Relaxed structures from a DFT study of an O vacancy holding one H in amorphous In-Ga-Zn oxide (In:Ga:Zn = 1:4:1)

They can include metastable forms and reference structures, such as a clean host or a free molecule. Learned potentials proposed many of the starting structures, and made any amorphous part.

A periodic cell (Ga48HIn12O101Zn12, charge -1), relaxed in HSE06:
174
Lattice="12.8856 0 0 0 12.8856 0 0 0 12.8856" pbc="T T T"
In 1.854 3.434 0.11
O 9.764 4.354 0.095
O 12.256 3.076 0.207
Ga 1.892 7.939 0.245
In 11.842 8.339 0.169
O 7.415 3.393 0.314
O 4.601 12.24 0.28
O 3.994 4.166 0.4
Ga 6.445 0.204 0.506
Ga 9.031 2.517 0.64
O 5.838 8.474 0.612
O 8.431 0.74 0.856
Ga 1.695 10.871 0.875
O 5.458 1.696 1.041
O 3.671 6.786 0.971
O 2.842 9.365 0.968
O 12.411 0.438 1.167
Ga 11.224 11.822 1.212
Ga 10.308 5.784 1.284
O 8.261 8.91 1.288
O 12.756 10.541 1.301
O 0.621 7.591 1.493
Ga 7.431 7.235 1.608
Ga 4.351 8.35 1.71
Zn 6.577 10.005 1.675
O 7.004 11.793 1.663
In 3.803 0.67 1.819
O 1.591 4.667 1.81
O 2.148 2.031 1.857
Ga 11.762 3.231 2.047
O 10.933 8.279 2.028
O 2.132 12.261 1.969
Zn 3.586 5.189 2.076
O 10.122 2.449 2.153
Ga 8.788 12.2 2.232
O 11.61 5.032 2.354
O 8.845 6.084 2.362
Ga 0.834 0.699 2.477
O 6.027 6.8 2.707
Zn 0.415 6.04 2.777
O 5.068 9.537 2.87
Zn 9.62 9.485 2.875
In 12.628 9.191 3.001
Ga 1.701 3.447 3.244
H 8.544 10.732 3.151
O 0.061 2.417 3.252
O 3.525 4.019 3.683
O 4.22 1.183 3.817
O 6.251 3.813 3.769
O 8.529 0.224 3.877
Zn 9.77 1.726 3.927
O 2.97 6.944 3.95
Ga 9.252 6.587 4.076
O 8.715 8.27 4.098
O 1.491 9.856 4.065
O 11.202 10.27 4.053
O 0.182 7.492 4.227
O 0.841 0.156 4.31
Ga 4.947 2.76 4.443
O 1.157 4.797 4.472
Ga 6.094 6.677 4.492
Ga 2.001 8.223 4.841
In 4.888 10.046 4.794
O 3.574 11.658 4.831
O 9.26 3.376 4.92
Ga 7.553 3.907 4.94
Ga 1.745 11.528 4.903
O 11.094 0.887 5.033
Ga 3.028 5.379 4.965
O 7.753 5.867 5.129
O 10.643 6.044 5.086
Ga 4.785 0.121 5.333
Ga 7.903 12.15 5.304
Ga 12.799 1.559 5.375
O 6.193 8.334 5.438
O 6.149 11.622 5.352
O 6.092 1.465 5.561
O 4.846 5.89 5.668
Ga 12.089 7.185 5.732
Zn 8.049 8.943 5.757
Ga 10.752 10.396 5.783
O 8.876 10.661 5.846
O 1.504 2.517 5.918
O 11.925 3.341 5.867
O 3.585 8.899 5.933
Ga 10.447 4.367 5.969
O 4.237 3.336 6.175
Ga 0.63 4.252 6.291
O 11.217 8.657 6.477
O 1.218 8.034 6.603
O 7.043 3.833 6.736
O 2.343 5.176 6.733
O 1.343 11.223 6.692
O 8.387 0.272 6.926
In 10.514 0.503 6.945
O 12.562 5.861 6.897
O 3.79 0.637 6.966
Ga 2.963 2.297 6.997
Ga 5.334 4.56 7.078
Ga 8.081 5.97 7.079
In 5.088 7.778 7.14
Zn 6.998 1.914 7.158
O 8.62 7.744 7.231
O 11.213 11.47 7.177
O 12.593 0.981 7.366
O 9.523 4.928 7.509
In 2.349 9.645 7.525
Ga 1.858 6.658 7.67
O 6.347 6.159 7.759
Ga 10.291 8.183 7.977
O 4.048 10.87 8
Zn 0.106 11.94 8.056
O 0.153 3.841 8.292
O 3.431 7.461 8.308
O 10.35 2.047 8.443
Ga 3.394 12.52 8.444
O 6.27 9.068 8.499
Ga 12.18 2.299 8.625
Ga 8.085 12.65 8.708
Ga 12.181 5.455 8.77
O 2.776 2.422 8.858
O 5.094 4.186 8.879
O 11.017 6.907 9.026
O 9.516 9.47 9.041
O 6.419 12.078 9.019
O 7.401 1.565 9.126
O 0.931 6.325 9.231
Ga 5.432 10.565 9.155
O 1.734 12.679 9.176
Ga 7.874 8.637 9.363
O 2.101 9.464 9.558
Zn 9.585 5.76 9.73
O 8.01 6.876 9.798
O 12.485 10.926 9.808
In 9.123 2.709 9.916
In 6.266 5.658 9.895
O 9.373 12.337 9.898
Ga 1.699 1.38 10.094
Ga 3.926 3.27 10.085
O 11.114 4.514 10.214
Zn 3.418 8.188 10.165
O 4.23 12.883 10.154
Ga 5.96 0.808 10.308
O 12.742 1.623 10.3
In 10.561 10.708 10.447
O 8.181 4.426 10.457
Ga 1.726 5.726 10.722
O 3.334 4.858 10.799
O 5.015 7.183 10.826
O 4.664 10.182 10.816
Ga 1.002 10.255 10.75
O 5.302 2.433 11.034
O 7.573 9.308 11.109
O 2.501 2.177 11.496
O 6.979 0.094 11.63
O 2.54 7.11 11.627
Zn 5.786 8.787 11.648
Ga 3.857 11.696 11.61
O 9.79 1.928 11.743
Zn 8.952 0.054 11.834
O 0.671 4.789 11.802
O 5.994 5.058 11.948
O 10.301 9.198 11.919
O 2.033 11.361 11.94
Ga 11.682 4.64 12
O 0.62 8.955 12.009
In 11.798 1.208 12.134
Ga 4.273 5.92 12.17
O 10.85 12.161 12.18
Ga 7.974 4.91 12.289
Ga 8.66 8.547 12.378
O 11.246 6.362 12.672
Ga 5.564 3.194 12.792
O 8.137 6.722 12.782

A periodic cell (Ga48HIn12O101Zn12, charge +1), relaxed in r2SCAN:
174
Lattice="12.8856 0 0 0 12.8856 0 0 0 12.8856" pbc="T T T"
O 9.665 4.346 0.109
In 1.737 3.334 0.153
O 7.369 3.288 0.233
Ga 1.898 7.847 0.246
In 11.845 8.279 0.16
O 12.19 3.111 0.277
O 3.884 4.023 0.352
O 4.668 12.062 0.377
Ga 6.435 0.134 0.541
Ga 9.041 2.501 0.607
O 5.775 8.406 0.61
O 8.458 0.692 0.851
Ga 1.78 10.798 0.908
O 5.416 1.621 1.044
O 3.641 6.669 0.951
O 2.835 9.248 1.023
Ga 11.293 11.737 1.135
O 8.182 8.998 1.202
O 12.308 0.43 1.303
Ga 10.214 5.713 1.306
O 12.792 10.539 1.3
Ga 7.307 7.303 1.504
O 0.59 7.532 1.49
Zn 6.32 10.075 1.514
O 1.509 4.606 1.829
Ga 4.336 8.152 1.841
O 7.032 11.749 1.792
In 3.807 0.6 1.917
O 2.152 1.986 2.026
Zn 3.501 5.07 2
O 2.133 12.216 2.001
Ga 11.694 3.224 2.114
O 10.982 8.447 2.071
O 10.05 2.444 2.173
Ga 8.781 12.306 2.21
O 8.792 6.271 2.338
O 11.516 5.032 2.422
Ga 0.825 0.663 2.511
Zn 9.525 9.576 2.519
O 5.929 6.853 2.675
Zn 0.347 6.017 2.783
O 4.969 9.547 2.821
In 12.699 9.213 2.991
O 12.882 2.409 3.321
Ga 1.64 3.421 3.307
O 3.49 4.043 3.684
O 6.264 3.802 3.752
O 8.528 0.202 3.864
O 4.331 1.183 3.904
O 3.001 7.019 3.885
Zn 9.744 1.74 3.96
Ga 9.249 6.831 4.036
O 8.86 8.587 4.046
O 1.527 9.877 4.05
O 0.185 7.532 4.218
H 11.712 11.595 4.178
O 0.766 0.109 4.321
O 11.487 10.65 4.266
Ga 4.862 2.86 4.364
O 1.13 4.861 4.46
Ga 6.061 6.691 4.463
Ga 2.006 8.245 4.844
In 4.821 10.044 4.75
O 3.549 11.707 4.833
O 9.314 3.446 4.864
Ga 7.607 3.966 4.882
Ga 2.994 5.457 4.916
Ga 1.736 11.536 4.939
O 11.075 0.817 4.994
O 7.764 5.968 5.044
O 10.612 6.188 5.039
Ga 12.762 1.589 5.344
Ga 4.816 0.096 5.432
O 6.191 8.351 5.379
O 6.103 11.505 5.416
Ga 7.701 12.433 5.4
O 4.821 5.87 5.611
O 6.394 1.138 5.672
Ga 12.1 7.254 5.739
Zn 7.974 9.143 5.691
O 8.834 10.84 5.747
O 1.534 2.547 5.858
O 11.912 3.362 5.851
Ga 10.478 4.484 5.917
O 3.555 8.899 5.946
Ga 10.644 10.489 5.941
O 4.337 3.219 6.187
Ga 0.623 4.277 6.285
O 11.211 8.75 6.448
O 1.194 8.002 6.599
O 7.073 3.832 6.66
O 2.36 5.17 6.705
O 1.284 11.208 6.702
O 12.469 5.851 6.85
O 8.445 0.31 7.044
O 3.809 0.646 7.027
In 10.514 0.555 6.958
Ga 2.943 2.282 7.004
Ga 5.385 4.582 6.98
Ga 8.111 6.101 7.007
In 5.109 7.831 7.127
O 8.611 7.881 7.139
Zn 7.074 1.974 7.244
O 12.609 1.027 7.291
O 11.165 11.515 7.344
O 9.529 5.044 7.453
In 2.316 9.653 7.548
O 6.371 6.192 7.685
Ga 1.91 6.655 7.672
Ga 10.282 8.221 7.95
O 4.027 10.875 8.013
Zn 0.095 11.973 8.091
O 0.193 3.891 8.272
O 3.472 7.43 8.309
O 10.319 2.178 8.356
Ga 12.157 2.366 8.531
O 6.269 9.107 8.463
Ga 3.384 12.517 8.504
Ga 12.165 5.495 8.734
O 5.192 4.206 8.789
Ga 8.096 12.675 8.785
O 2.745 2.377 8.947
O 11.018 6.958 9.015
O 9.519 9.524 9.017
O 6.41 12.099 9.057
O 7.41 1.593 9.217
O 0.926 6.344 9.202
Ga 5.418 10.575 9.167
O 1.701 12.657 9.17
Ga 7.874 8.7 9.316
O 2.103 9.406 9.574
Zn 9.578 5.777 9.684
O 8.038 6.932 9.727
O 12.522 10.916 9.845
Ga 4.046 3.321 9.889
In 6.325 5.695 9.85
In 9.195 2.737 9.964
O 9.393 12.357 9.968
Ga 1.577 1.317 10.147
O 12.603 1.579 10.145
O 11.08 4.529 10.203
Zn 3.422 8.153 10.167
O 4.199 12.831 10.229
Ga 5.945 0.767 10.332
O 8.163 4.461 10.44
In 10.59 10.71 10.44
Ga 1.69 5.654 10.675
O 3.274 4.725 10.758
O 5.011 7.127 10.796
O 4.668 10.123 10.822
Ga 1.017 10.197 10.781
O 5.144 2.358 11.026
O 7.539 9.325 11.076
O 2.548 7.008 11.608
Zn 5.779 8.719 11.631
O 6.977 0.086 11.674
Ga 3.884 11.62 11.665
Zn 8.99 0.083 11.826
O 9.871 1.918 11.78
O 0.638 4.719 11.765
O 1.644 1.577 11.949
O 5.923 4.981 11.923
O 10.307 9.193 11.933
Ga 11.654 4.629 12
O 0.633 8.867 12.008
O 2.074 11.262 11.98
In 12.019 1.211 12.146
Ga 4.217 5.848 12.113
O 10.906 12.15 12.22
Ga 7.895 4.878 12.279
Ga 8.648 8.536 12.302
O 11.188 6.325 12.719
O 8.042 6.732 12.718
Ga 5.503 3.118 12.765

A periodic cell (Ga48HIn12O101Zn12, charge +1), relaxed in HSE06:
174
Lattice="12.8856 0 0 0 12.8856 0 0 0 12.8856" pbc="T T T"
In 1.799 3.356 0.126
O 9.638 4.335 0.119
O 12.181 3.086 0.229
Ga 1.893 7.869 0.24
In 11.843 8.258 0.152
O 7.337 3.326 0.256
O 3.936 4.096 0.358
O 4.638 12.086 0.374
Ga 6.398 0.131 0.546
Ga 8.987 2.519 0.632
O 5.792 8.422 0.604
O 8.412 0.718 0.856
O 3.636 6.714 0.94
Ga 1.765 10.831 0.894
O 5.397 1.629 1.031
O 2.82 9.279 1.012
O 8.186 8.986 1.221
Ga 11.283 11.741 1.154
O 12.315 0.435 1.255
Ga 10.208 5.685 1.299
O 12.794 10.566 1.319
Ga 7.316 7.288 1.516
O 0.592 7.541 1.483
Zn 6.362 10.059 1.559
O 1.521 4.612 1.8
Ga 4.329 8.21 1.783
O 7.039 11.753 1.777
In 3.785 0.628 1.891
O 2.144 1.999 2.008
Zn 3.502 5.118 2.005
O 2.12 12.246 1.984
Ga 11.698 3.206 2.073
O 11.008 8.472 2.051
O 10.058 2.418 2.158
Ga 8.768 12.343 2.205
O 8.815 6.274 2.344
O 11.526 5.008 2.39
Ga 0.811 0.68 2.503
Zn 9.53 9.534 2.544
O 5.95 6.843 2.678
Zn 0.344 6.018 2.776
O 4.98 9.532 2.83
In 12.711 9.216 2.983
O 12.88 2.405 3.284
Ga 1.627 3.433 3.271
O 6.268 3.768 3.749
O 3.477 4.05 3.67
O 8.553 0.19 3.877
O 4.344 1.181 3.881
O 2.969 7.002 3.911
Zn 9.763 1.738 3.972
Ga 9.236 6.803 4.054
O 8.86 8.556 4.063
O 1.512 9.877 4.066
O 0.167 7.537 4.217
H 11.707 11.577 4.186
O 0.76 0.115 4.319
Ga 4.836 2.869 4.338
O 11.478 10.638 4.271
O 1.123 4.837 4.452
Ga 6.051 6.69 4.466
In 4.804 10.039 4.747
O 3.544 11.701 4.82
O 9.297 3.441 4.861
Ga 7.59 3.955 4.891
Ga 2.978 5.442 4.921
Ga 1.993 8.243 4.852
Ga 1.733 11.542 4.942
O 11.086 0.835 5.041
O 7.752 5.952 5.049
O 10.61 6.169 5.043
Ga 4.82 0.086 5.403
Ga 12.771 1.587 5.379
O 6.176 8.341 5.386
O 6.105 11.488 5.367
Ga 7.705 12.419 5.405
O 4.817 5.853 5.602
O 6.411 1.084 5.684
Ga 12.091 7.243 5.737
Zn 7.966 9.129 5.695
O 11.908 3.363 5.839
O 8.831 10.826 5.758
O 1.52 2.535 5.885
Ga 10.467 4.467 5.91
O 3.555 8.901 5.944
Ga 10.64 10.483 5.947
O 4.335 3.212 6.166
Ga 0.614 4.263 6.289
O 11.2 8.737 6.45
O 1.196 8.01 6.601
O 7.055 3.812 6.661
O 2.345 5.168 6.698
O 1.306 11.215 6.712
O 12.491 5.854 6.854
O 3.807 0.634 6.999
In 10.535 0.558 6.997
Ga 2.956 2.278 6.999
Ga 5.373 4.574 6.977
Ga 8.101 6.091 7.011
O 8.473 0.3 7.055
In 5.105 7.831 7.13
O 8.609 7.863 7.135
Zn 7.068 1.954 7.235
O 11.175 11.515 7.334
O 12.607 1.029 7.359
O 9.511 5.018 7.439
In 2.321 9.647 7.543
O 6.359 6.19 7.672
Ga 1.896 6.652 7.662
Ga 10.271 8.205 7.945
O 4.021 10.868 8.02
Zn 0.107 11.969 8.102
O 0.164 3.873 8.275
O 3.458 7.443 8.289
O 10.363 2.109 8.475
O 6.262 9.102 8.475
Ga 3.382 12.517 8.479
Ga 12.195 2.335 8.644
Ga 12.17 5.485 8.736
O 5.171 4.224 8.787
Ga 8.098 12.655 8.781
O 2.78 2.393 8.911
O 11.01 6.939 8.994
O 9.516 9.494 9.024
O 6.416 12.089 9.05
O 7.409 1.573 9.212
O 0.934 6.324 9.201
Ga 5.413 10.579 9.168
O 1.716 12.684 9.18
Ga 7.865 8.683 9.324
O 2.079 9.414 9.563
Zn 9.582 5.767 9.687
O 8.024 6.912 9.706
In 6.302 5.703 9.838
Ga 4.042 3.323 9.909
O 12.501 10.936 9.874
In 9.131 2.726 9.958
O 9.363 12.307 9.986
Ga 1.685 1.327 10.189
O 11.109 4.545 10.213
Zn 3.402 8.154 10.153
O 4.213 12.833 10.2
Ga 5.942 0.766 10.327
O 12.711 1.625 10.3
O 8.173 4.46 10.439
In 10.574 10.683 10.445
Ga 1.707 5.662 10.678
O 3.296 4.756 10.755
O 5.001 7.147 10.788
O 4.663 10.148 10.824
Ga 1.009 10.208 10.78
O 5.205 2.387 11.002
O 7.545 9.304 11.082
O 2.536 7.03 11.606
Zn 5.768 8.737 11.624
O 6.936 0.061 11.679
Ga 3.876 11.652 11.654
Zn 8.92 0.049 11.833
O 2.2 1.759 11.84
O 9.781 1.908 11.775
O 0.668 4.739 11.786
O 5.942 5.014 11.883
O 10.304 9.171 11.934
Ga 11.695 4.637 11.99
O 0.618 8.893 12.02
O 2.065 11.285 11.967
Ga 4.232 5.864 12.111
In 11.81 1.207 12.151
O 10.837 12.137 12.243
Ga 7.883 4.887 12.27
Ga 8.644 8.533 12.319
O 11.189 6.308 12.725
O 8.056 6.733 12.734
Ga 5.493 3.123 12.757

A periodic cell (Ga48HIn12O101Zn12, charge +1), relaxed in r2SCAN:
174
Lattice="12.8856 0 0 0 12.8856 0 0 0 12.8856" pbc="T T T"
In 11.931 8.286 0.042
In 1.768 3.372 0.115
O 12.196 3.069 0.247
O 9.715 4.424 0.155
O 7.373 3.367 0.333
Ga 2.023 7.972 0.266
O 3.959 4.079 0.397
O 4.674 11.984 0.4
Ga 6.529 0.145 0.524
Ga 9.031 2.564 0.624
O 5.902 8.57 0.808
Ga 1.674 10.856 0.827
O 8.388 0.746 0.861
O 2.885 9.45 0.903
O 5.417 1.572 0.976
O 3.697 6.732 1.01
O 12.321 0.389 1.217
O 8.446 9.119 1.189
H 7.861 9.921 1.194
O 12.678 10.477 1.244
Ga 11.211 11.75 1.162
Ga 10.35 6.013 1.314
Zn 5.435 10.489 1.447
O 0.676 7.598 1.465
O 7.133 11.512 1.544
Ga 7.406 7.447 1.632
O 1.556 4.635 1.813
In 3.743 0.687 1.851
O 10.923 7.966 1.893
O 2.083 12.256 1.938
O 2.104 2.022 1.96
Zn 3.536 5.068 2.044
Ga 11.686 3.268 2.083
Ga 4.523 7.984 2.073
Ga 8.831 12.268 2.105
O 10.076 2.412 2.153
O 11.585 5.078 2.335
O 8.751 6.175 2.307
Ga 0.776 0.69 2.493
Zn 0.413 6.016 2.752
O 5.984 6.888 2.771
Zn 9.785 9.297 2.795
In 12.732 9.109 2.923
O 4.719 9.558 2.952
O 12.871 2.419 3.276
Ga 1.653 3.425 3.287
O 3.502 4.016 3.712
O 8.511 0.111 3.791
O 4.249 1.203 3.833
O 6.194 3.926 3.816
Zn 9.741 1.681 3.921
O 3.067 6.988 3.914
O 8.58 8.318 3.925
O 11.167 10.145 3.899
Ga 9.186 6.613 4.038
O 1.486 9.857 4.079
O 0.23 7.463 4.197
O 0.811 0.145 4.311
Ga 4.925 2.8 4.476
O 1.146 4.83 4.469
Ga 6.078 6.638 4.565
O 9.266 3.367 4.868
Ga 7.56 3.89 4.928
Ga 2.043 8.233 4.85
In 4.887 10.065 4.894
Ga 1.752 11.54 4.904
O 3.578 11.696 4.855
O 11.058 0.838 5.005
Ga 3.012 5.4 4.961
O 10.61 6.082 5.01
O 7.753 5.885 5.119
Ga 7.895 12.162 5.31
Ga 4.793 0.161 5.366
Ga 12.764 1.562 5.352
O 6.146 11.65 5.379
O 6.191 8.335 5.452
O 6.139 1.504 5.555
O 8.896 10.633 5.645
O 4.818 5.905 5.732
Ga 12.096 7.174 5.689
Zn 8.052 8.926 5.708
Ga 10.77 10.383 5.679
O 11.926 3.325 5.82
O 1.512 2.517 5.912
Ga 10.466 4.383 5.913
O 3.579 8.88 5.983
O 4.248 3.333 6.237
Ga 0.621 4.246 6.295
O 11.216 8.658 6.403
O 1.218 7.997 6.6
O 7.077 3.875 6.739
O 2.326 5.173 6.732
O 1.349 11.228 6.688
O 8.381 0.257 6.901
In 10.509 0.483 6.945
O 12.476 5.824 6.853
O 3.831 0.666 7.018
Ga 2.94 2.301 7.044
Ga 5.364 4.589 7.08
Ga 8.136 5.945 7.079
O 11.231 11.434 7.084
Zn 6.982 1.954 7.189
O 8.644 7.744 7.177
In 5.107 7.791 7.197
O 12.594 0.968 7.334
O 9.584 4.911 7.478
In 2.33 9.647 7.543
Ga 1.892 6.653 7.702
O 6.422 6.198 7.798
Ga 10.303 8.2 7.933
O 4.061 10.866 8.013
Zn 0.109 11.949 8.024
O 0.137 3.838 8.284
O 10.354 2.042 8.426
O 3.466 7.401 8.374
O 6.279 9.115 8.493
Ga 3.394 12.511 8.466
Ga 12.192 2.274 8.614
Ga 12.13 5.446 8.721
Ga 8.077 12.706 8.702
O 5.172 4.255 8.883
O 2.772 2.4 8.95
O 11.022 6.94 9.027
O 9.522 9.524 8.971
O 6.411 12.109 9.031
O 7.409 1.612 9.13
O 0.898 6.31 9.221
Ga 5.424 10.583 9.207
O 1.725 12.664 9.167
Ga 7.876 8.744 9.35
O 2.143 9.446 9.573
O 12.504 10.938 9.76
In 9.208 2.864 9.894
In 6.348 5.736 9.936
Zn 9.634 5.911 9.933
O 8.078 7.028 9.93
O 9.401 12.371 9.854
Ga 4.021 3.33 9.967
Ga 1.692 1.3 10.201
O 11.027 4.479 10.211
Zn 3.443 8.178 10.211
O 4.224 12.832 10.216
Ga 5.954 0.798 10.298
O 12.715 1.597 10.286
In 10.577 10.731 10.393
O 8.174 4.531 10.514
Ga 1.68 5.687 10.716
Ga 1.025 10.284 10.715
O 3.274 4.76 10.824
O 5.044 7.2 10.897
O 4.686 10.133 10.874
O 5.235 2.403 11.024
O 7.553 9.416 11.119
O 6.975 0.075 11.628
Ga 3.846 11.637 11.64
Zn 8.945 0.102 11.733
O 2.564 7.029 11.654
O 2.242 1.765 11.838
O 9.778 1.956 11.753
O 0.612 4.729 11.772
Zn 5.819 8.762 11.781
O 10.365 9.171 11.831
O 2.01 11.419 11.912
Ga 11.62 4.604 12.016
O 5.971 5.045 11.978
O 0.711 8.964 11.972
In 11.814 1.204 12.146
Ga 4.239 5.867 12.163
Ga 8.722 8.493 12.182
O 10.799 12.146 12.189
Ga 7.938 4.949 12.384
O 11.196 6.368 12.538
Ga 5.538 3.146 12.779
O 8.059 6.84 12.799

A periodic cell (Ga48HIn12O101Zn12, charge +1), relaxed in HSE06:
174
Lattice="12.8856 0 0 0 12.8856 0 0 0 12.8856" pbc="T T T"
In 11.932 8.27 0.047
In 1.78 3.377 0.113
O 12.183 3.072 0.233
O 9.702 4.43 0.158
O 7.369 3.371 0.324
Ga 2.014 7.978 0.267
O 3.972 4.084 0.385
O 4.678 11.982 0.403
Ga 6.531 0.146 0.525
Ga 9.025 2.572 0.626
O 5.916 8.579 0.8
Ga 1.686 10.862 0.835
O 8.383 0.755 0.866
O 2.88 9.444 0.911
O 5.41 1.566 0.962
O 3.717 6.731 1.009
O 12.336 0.399 1.207
O 8.445 9.124 1.197
H 7.87 9.927 1.209
Ga 11.232 11.759 1.16
Ga 10.351 5.997 1.31
O 12.699 10.49 1.263
O 0.678 7.606 1.472
Zn 5.454 10.499 1.454
O 7.147 11.518 1.543
Ga 7.412 7.446 1.628
O 1.566 4.634 1.801
In 3.748 0.7 1.855
O 10.932 7.969 1.884
O 2.097 12.273 1.927
O 2.113 2.026 1.956
Zn 3.548 5.061 2.039
Ga 4.542 7.998 2.044
O 10.078 2.415 2.147
Ga 11.689 3.264 2.07
Ga 8.833 12.282 2.107
O 11.588 5.071 2.328
O 8.759 6.187 2.303
Ga 0.785 0.697 2.491
Zn 0.412 6.017 2.754
O 5.994 6.905 2.772
Zn 9.799 9.284 2.804
In 12.742 9.114 2.926
O 4.733 9.554 2.95
O 12.879 2.424 3.258
Ga 1.653 3.432 3.273
O 3.497 4.014 3.713
O 8.517 0.105 3.799
O 4.256 1.194 3.83
O 6.197 3.884 3.804
Zn 9.733 1.691 3.922
O 3.048 6.99 3.944
O 8.585 8.314 3.929
O 11.179 10.133 3.908
Ga 9.174 6.609 4.039
O 1.482 9.859 4.093
O 0.219 7.474 4.206
O 0.809 0.15 4.311
Ga 4.922 2.788 4.484
O 1.144 4.822 4.46
Ga 6.068 6.663 4.567
O 9.249 3.377 4.864
Ga 7.546 3.9 4.928
Ga 2.035 8.237 4.868
In 4.871 10.069 4.884
Ga 1.743 11.543 4.915
O 3.569 11.695 4.866
O 11.054 0.863 5.017
Ga 3.004 5.397 4.959
O 10.597 6.079 5.006
O 7.737 5.888 5.112
Ga 7.888 12.158 5.312
Ga 4.786 0.155 5.373
Ga 12.761 1.568 5.361
O 6.14 11.643 5.363
O 6.18 8.345 5.456
O 6.121 1.49 5.571
O 8.897 10.636 5.639
O 4.82 5.9 5.719
Ga 12.074 7.168 5.681
Zn 8.047 8.931 5.702
Ga 10.768 10.377 5.681
O 11.919 3.338 5.811
O 1.497 2.517 5.931
Ga 10.451 4.381 5.906
O 3.588 8.896 5.997
O 4.241 3.331 6.238
Ga 0.612 4.252 6.287
O 11.21 8.653 6.407
O 1.237 8.011 6.616
O 7.06 3.868 6.729
O 2.314 5.179 6.721
O 1.346 11.223 6.695
O 12.486 5.837 6.849
O 8.386 0.241 6.912
In 10.507 0.482 6.942
O 3.814 0.665 7.022
Ga 2.935 2.302 7.046
Ga 5.358 4.594 7.071
Ga 8.123 5.963 7.072
O 11.226 11.443 7.072
Zn 6.987 1.952 7.19
In 5.109 7.8 7.199
O 8.644 7.75 7.169
O 12.573 0.973 7.343
O 9.561 4.92 7.458
In 2.334 9.656 7.547
Ga 1.897 6.655 7.699
O 6.409 6.2 7.782
Ga 10.3 8.192 7.934
O 4.05 10.874 8.038
Zn 0.106 11.952 8.027
O 0.113 3.836 8.272
O 10.337 2.027 8.444
O 3.475 7.392 8.366
O 6.281 9.116 8.5
Ga 3.394 12.522 8.482
Ga 12.172 2.277 8.622
Ga 12.143 5.451 8.717
Ga 8.078 12.701 8.712
O 5.168 4.266 8.876
O 2.776 2.411 8.951
O 11.021 6.926 9.013
O 9.53 9.498 8.992
O 6.414 12.107 9.04
O 7.413 1.602 9.138
O 0.914 6.293 9.22
Ga 5.426 10.586 9.209
O 1.726 12.686 9.172
Ga 7.878 8.725 9.351
O 2.134 9.436 9.568
O 12.504 10.931 9.774
In 9.196 2.842 9.911
In 6.341 5.73 9.925
Zn 9.626 5.881 9.893
O 8.063 6.995 9.88
O 9.386 12.337 9.868
Ga 4.026 3.339 9.965
Ga 1.684 1.323 10.195
O 11.037 4.477 10.213
Zn 3.438 8.162 10.203
O 4.232 12.828 10.225
Ga 5.956 0.792 10.306
O 12.707 1.606 10.292
In 10.584 10.721 10.398
O 8.178 4.515 10.509
Ga 1.688 5.688 10.725
Ga 1.027 10.269 10.72
O 3.283 4.769 10.822
O 5.042 7.189 10.894
O 4.696 10.133 10.874
O 5.239 2.405 11.013
O 7.565 9.381 11.118
O 6.976 0.078 11.634
Ga 3.855 11.629 11.644
Zn 8.949 0.095 11.743
O 2.561 7.029 11.664
O 2.241 1.795 11.822
O 9.774 1.953 11.758
O 0.626 4.723 11.775
Zn 5.823 8.749 11.768
O 10.375 9.176 11.845
O 2.023 11.396 11.914
Ga 11.634 4.605 12.006
O 5.981 5.048 11.962
O 0.699 8.956 11.979
In 11.808 1.21 12.146
Ga 4.248 5.865 12.161
Ga 8.734 8.509 12.209
O 10.812 12.154 12.192
Ga 7.938 4.95 12.373
O 11.212 6.356 12.55
Ga 5.541 3.142 12.769
O 8.069 6.847 12.797
